Relaxed surfaces of NbSi2 (I4/mmm)

Miller indices refer to the conventional cell with roughly a = 3.2 Å, c = 8.3 Å. A slab's termination, or an adsorbate's site, needn't be the most stable one. Unless it was free, the lattice is the bulk crystal's, which may come from another functional.

A (001) slab (2 Nb and 4 Si atoms), relaxed in RPBE:
6
Lattice="3.298 0 0 0 3.298 0 0 0 21.7213" pbc="T T F"
Si 0 0 7.678
Nb 1.649 1.649 8.805
Si 0 0 10.224
Si 1.649 1.649 11.497
Nb 0 0 12.916
Si 1.649 1.649 14.043

A (001) slab with H added as an adsorbate (1 H, 8 Nb and 16 Si atoms), relaxed in RPBE with the first 12 atoms held:
25
Lattice="6.5961 0 0 0 6.5961 0 0 0 21.7213" pbc="T T F"
Si 0 0 6.428
Si 3.298 0 6.428
Si 0 3.298 6.428
Si 3.298 3.298 6.428
Nb 1.649 1.649 7.555
Nb 4.947 1.649 7.555
Nb 1.649 4.947 7.555
Nb 4.947 4.947 7.555
Si 0 0 8.974
Si 3.298 0 8.974
Si 0 3.298 8.974
Si 3.298 3.298 8.974
Si 1.649 1.649 10.228
Si 4.947 1.649 10.239
Si 1.649 4.947 10.239
Si 4.947 4.947 10.251
Nb 0.018 0.018 11.66
Nb 3.28 0.018 11.66
Nb 0.018 3.28 11.66
Nb 3.28 3.28 11.66
Si 4.947 1.649 12.783
Si 1.649 4.947 12.783
Si 4.947 4.947 12.776
Si 1.649 1.649 13.028
H 1.649 1.649 14.538
